Relaxed structures from a DFT study of CH2CCHC adsorbed on Co(0001)

They can include metastable forms and reference structures, such as a clean host or a free molecule. Learned potentials proposed many of the starting structures, and made any amorphous part.

A slab (C4Co64H3, net moment 101.5 μB), relaxed in rev-vdW-DF2 with the first 32 atoms held:
71
Lattice="9.913 0 0 -4.9565 8.5849 0 0 0 22.5" pbc="T T F"
Co 0 1.431 6
Co 2.478 1.431 6
Co 4.957 1.431 6
Co 7.435 1.431 6
Co -1.239 3.577 6
Co 1.239 3.577 6
Co 3.717 3.577 6
Co 6.196 3.577 6
Co -2.478 5.723 6
Co 0 5.723 6
Co 2.478 5.723 6
Co 4.957 5.723 6
Co -3.717 7.87 6
Co -1.239 7.87 6
Co 1.239 7.87 6
Co 3.717 7.87 6
Co 1.239 0.715 8.001
Co 3.717 0.715 8.001
Co 6.196 0.715 8.001
Co 8.674 0.715 8.001
Co 0 2.862 8.001
Co 2.478 2.862 8.001
Co 4.957 2.862 8.001
Co 7.435 2.862 8.001
Co -1.239 5.008 8.001
Co 1.239 5.008 8.001
Co 3.717 5.008 8.001
Co 6.196 5.008 8.001
Co -2.478 7.154 8.001
Co 0 7.154 8.001
Co 2.478 7.154 8.001
Co 4.957 7.154 8.001
Co 0.004 1.431 10.035
Co 2.479 1.435 10.038
Co 4.963 1.429 10.036
Co 7.448 1.428 10.044
Co -1.245 3.578 10.017
Co 3.718 3.574 10.031
Co 6.194 3.572 10.038
Co -2.477 5.725 10.032
Co 0.012 5.716 10.034
Co 2.47 5.719 10.047
Co 4.959 5.719 10.041
Co -3.725 7.856 10.024
Co -1.237 7.868 10.035
Co 1.244 7.871 10.036
Co 3.725 7.874 10.04
Co 1.25 3.583 10.052
Co 1.295 0.67 12.001
Co 3.728 0.713 11.974
Co 6.214 0.718 11.977
Co 2.519 2.834 12.042
Co -0.031 2.938 11.982
Co 4.951 2.852 11.98
Co 7.412 2.871 11.968
Co -1.255 5.033 11.952
Co 3.733 5.014 11.963
Co 6.202 5.005 11.977
Co 4.965 7.135 11.982
Co -2.471 7.156 11.973
Co 0.009 7.154 11.97
Co 2.489 7.166 11.97
Co 8.66 0.696 12.068
Co 1.266 5.039 12.067
C 0.047 1.418 13.163
C 1.428 3.383 13.539
C 0.341 2.54 13.983
C 1.651 4.721 14.036
H 2.674 4.995 14.323
H 0.892 5.167 14.697
H -0.275 2.823 14.849

A slab (C4Co64H3, net moment 101.5 μB), relaxed in rev-vdW-DF2 with the first 32 atoms held:
71
Lattice="9.913 0 0 -4.9565 8.5849 0 0 0 22.5" pbc="T T F"
Co 0 1.431 6
Co 2.478 1.431 6
Co 4.957 1.431 6
Co 7.435 1.431 6
Co -1.239 3.577 6
Co 1.239 3.577 6
Co 3.717 3.577 6
Co 6.196 3.577 6
Co -2.478 5.723 6
Co 0 5.723 6
Co 2.478 5.723 6
Co 4.957 5.723 6
Co -3.717 7.87 6
Co -1.239 7.87 6
Co 1.239 7.87 6
Co 3.717 7.87 6
Co 1.239 0.715 8.001
Co 3.717 0.715 8.001
Co 6.196 0.715 8.001
Co 8.674 0.715 8.001
Co 0 2.862 8.001
Co 2.478 2.862 8.001
Co 4.957 2.862 8.001
Co 7.435 2.862 8.001
Co -1.239 5.008 8.001
Co 1.239 5.008 8.001
Co 3.717 5.008 8.001
Co 6.196 5.008 8.001
Co -2.478 7.154 8.001
Co 0 7.154 8.001
Co 2.478 7.154 8.001
Co 4.957 7.154 8.001
Co 0.005 1.432 10.036
Co 2.477 1.425 10.042
Co 4.955 1.432 10.034
Co 7.438 1.429 10.025
Co -1.231 3.579 10.037
Co 1.247 3.572 10.006
Co 3.712 3.565 10.006
Co 6.198 3.577 10.03
Co -2.472 5.727 10.03
Co 2.481 5.716 10.046
Co 4.964 5.73 10.043
Co -3.718 7.869 10.036
Co 1.225 7.861 10.02
Co 3.728 7.869 10.047
Co 0.014 5.731 10.054
Co -1.23 7.864 10.051
Co 1.227 0.712 11.981
Co 3.709 0.726 11.977
Co 6.186 0.75 11.953
Co 8.683 0.75 11.974
Co 0.019 2.88 11.968
Co 2.482 2.885 11.963
Co 4.955 2.871 11.97
Co 7.44 2.864 11.969
Co -1.245 5.002 11.968
Co 1.243 4.989 12.031
Co 3.769 4.986 12.017
Co 6.214 4.999 11.972
Co -2.496 7.16 11.976
Co 2.446 7.236 11.988
Co 4.96 7.139 12.097
Co -0.039 7.166 12.064
C 3.679 6.394 13.227
C 1.279 6.161 13.552
C -0.008 6.605 14.027
C 2.535 6.72 13.998
H -0.754 5.836 14.27
H -0.052 7.464 14.715
H 2.573 7.423 14.844

A slab (C4Co64H3, net moment 101.9 μB), relaxed in rev-vdW-DF2 with the first 32 atoms held:
71
Lattice="9.913 0 0 -4.9565 8.5849 0 0 0 22.5" pbc="T T F"
Co 0 1.431 6
Co 2.478 1.431 6
Co 4.957 1.431 6
Co 7.435 1.431 6
Co -1.239 3.577 6
Co 1.239 3.577 6
Co 3.717 3.577 6
Co 6.196 3.577 6
Co -2.478 5.723 6
Co 0 5.723 6
Co 2.478 5.723 6
Co 4.957 5.723 6
Co -3.717 7.87 6
Co -1.239 7.87 6
Co 1.239 7.87 6
Co 3.717 7.87 6
Co 1.239 0.715 8.001
Co 3.717 0.715 8.001
Co 6.196 0.715 8.001
Co 8.674 0.715 8.001
Co 0 2.862 8.001
Co 2.478 2.862 8.001
Co 4.957 2.862 8.001
Co 7.435 2.862 8.001
Co -1.239 5.008 8.001
Co 1.239 5.008 8.001
Co 3.717 5.008 8.001
Co 6.196 5.008 8.001
Co -2.478 7.154 8.001
Co 0 7.154 8.001
Co 2.478 7.154 8.001
Co 4.957 7.154 8.001
Co 0.004 1.418 10.027
Co 2.485 1.423 10.03
Co 4.959 1.432 10.037
Co 7.44 1.428 10.028
Co -1.236 3.572 10.027
Co 1.243 3.568 10.028
Co 3.719 3.583 10.045
Co 6.197 3.579 10.034
Co -2.48 5.723 10.031
Co 0.002 5.726 10.039
Co 4.954 5.711 10.044
Co -3.698 7.859 10.023
Co 1.237 7.869 10.034
Co 3.713 7.854 10.039
Co 2.487 5.731 10.056
Co -1.223 7.861 10.057
Co 1.241 0.708 11.966
Co 3.722 0.716 11.977
Co 6.199 0.745 11.971
Co 8.681 0.724 11.964
Co -0.007 2.846 11.964
Co 2.474 2.817 11.968
Co 4.962 2.849 11.971
Co 7.434 2.866 11.967
Co 1.215 4.941 11.954
Co -1.25 4.995 11.954
Co 6.251 4.981 12.045
Co -2.449 7.159 11.983
Co 0.02 7.152 12.025
Co 4.99 7.212 11.991
Co 3.638 4.956 12.095
Co 2.464 7.237 12.054
C 5.053 5.754 13.176
C 2.744 6.069 13.527
H 0.563 6.264 13.861
C 1.559 6.775 13.876
C 3.965 5.609 14.081
H 1.621 7.502 14.696
H 4.016 5.05 15.024

A slab (C4Co64H3, net moment 101.7 μB), relaxed in rev-vdW-DF2 with the first 32 atoms held:
71
Lattice="9.913 0 0 -4.9565 8.5849 0 0 0 22.5" pbc="T T F"
Co 0 1.431 6
Co 2.478 1.431 6
Co 4.957 1.431 6
Co 7.435 1.431 6
Co -1.239 3.577 6
Co 1.239 3.577 6
Co 3.717 3.577 6
Co 6.196 3.577 6
Co -2.478 5.723 6
Co 0 5.723 6
Co 2.478 5.723 6
Co 4.957 5.723 6
Co -3.717 7.87 6
Co -1.239 7.87 6
Co 1.239 7.87 6
Co 3.717 7.87 6
Co 1.239 0.715 8.001
Co 3.717 0.715 8.001
Co 6.196 0.715 8.001
Co 8.674 0.715 8.001
Co 0 2.862 8.001
Co 2.478 2.862 8.001
Co 4.957 2.862 8.001
Co 7.435 2.862 8.001
Co -1.239 5.008 8.001
Co 1.239 5.008 8.001
Co 3.717 5.008 8.001
Co 6.196 5.008 8.001
Co -2.478 7.154 8.001
Co 0 7.154 8.001
Co 2.478 7.154 8.001
Co 4.957 7.154 8.001
Co 0.006 1.424 10.043
Co 2.494 1.423 10.049
Co 4.952 1.419 10.034
Co 7.442 1.429 10.03
Co -1.223 3.561 10.023
Co 1.24 3.577 10.043
Co 3.722 3.575 10.036
Co 6.201 3.573 10.035
Co -2.469 5.726 10.039
Co 0.004 5.719 10.037
Co 2.475 5.717 10.043
Co 4.96 5.719 10.036
Co -3.708 7.865 10.033
Co 1.253 7.865 10.016
Co 3.727 7.863 10.038
Co -1.242 7.872 10.056
Co 6.217 0.737 11.95
Co 1.23 0.72 11.965
Co 8.672 0.71 11.977
Co -0.001 2.839 11.985
Co 2.475 2.869 11.972
Co 4.951 2.857 11.972
Co 7.434 2.861 11.97
Co -1.286 4.956 12.005
Co 3.709 5.007 11.975
Co 6.192 5.002 11.975
Co -2.515 7.12 12.045
Co 4.968 7.142 11.98
Co 0.041 7.227 11.986
Co 2.508 7.158 11.971
Co 3.696 0.74 12.074
Co 1.263 4.984 12.067
C -0.04 5.705 13.165
C -1.428 7.665 13.548
C 3.308 0.418 14.043
C -0.343 6.823 13.989
H 2.284 0.695 14.326
H 4.066 0.862 14.707
H 0.271 7.102 14.857
